Computed properties of SrCaZnBiAs (Cmc21)

This crystal was built from SrCaZnAs2 (Cmc21; itself a constructed crystal) by replacing 50% of the As by Bi in an ordered pattern.

Structure relaxed by r2SCAN in our DFT code. Also run on that structure: the hybrid HSE06 (VASP). Relaxed separately: PBEsol (our DFT code) and the machine-learned potential PET-OMat-S.

Computing times, on virtual CPUs of a shared Intel Xeon server
Method | k-points | One run
r2SCAN (our DFT code) | 6×4×6 | 4.2 min on 1 CPU
PBEsol (our DFT code) | 6×4×6 | 2.5 min on 1 CPU
r2SCAN+D3(BJ)-ATM (our DFT code) | 6×4×6 | 2.8 min on 2 CPUs
HISS (our DFT code) | 4×2×4 | 3.1 min on 2 CPUs
HSE06 (VASP) | 4×2×4 | not given
PET-OMat-S | n/a | under 1 s on 1 CPU
One run is the wall time to compute the 10-atom cell from scratch, at fixed geometry with those k-points, plus any analysis of its bands, orbitals and charges, which differs between methods. Semilocal runs correct the energies, forces and stresses of HISS (our DFT code) for a coarse k-mesh, and a single run's time leaves them out.

Spin-orbit coupling is left out of the properties listed below, though the crystal holds Bi.

The crystal is orthorhombic (Cmc21). Its primitive cell in extended XYZ format, in Å:
10
Lattice="0 0 -4.4626 -7.0749 0 0 0 8.873 -2.2313" pbc="T T T"
Ca -5.695 8.578 -2.231
Ca -2.158 0.295 -4.463
Zn -4.633 1.529 -2.231
Zn -1.095 7.344 -4.463
Bi -0.309 5.922 -2.231
Bi -3.846 2.951 -4.463
As -0.141 0.998 -2.231
As -3.679 7.875 -4.463
Sr -3.737 5.502 -2.231
Sr -0.199 3.371 -4.463

At 0 K, r2SCAN finds no imaginary vibration at the zone centre.

Band gap (eV): r2SCAN gives 0.61, HSE06 gives 0.82, PBEsol gives 0.16
Formation energy (eV/atom): r2SCAN gives −1.017, PBEsol gives −0.857, PET-OMat-S gives −0.826
Volume per atom (Å³): r2SCAN gives 28.01, PBEsol gives 27.12, PET-OMat-S gives 28.67
Bulk modulus (GPa): PBEsol gives 43, PET-OMat-S gives 38
Harmonic-mean hole mass (m_e): r2SCAN gives 0.13
Shear modulus (GPa): PBEsol gives 29, PET-OMat-S gives 25

In r2SCAN the valence edge is mainly Bi p and As p. The hybrid HISS in our DFT code disagrees on the band gap, giving 1.07 eV.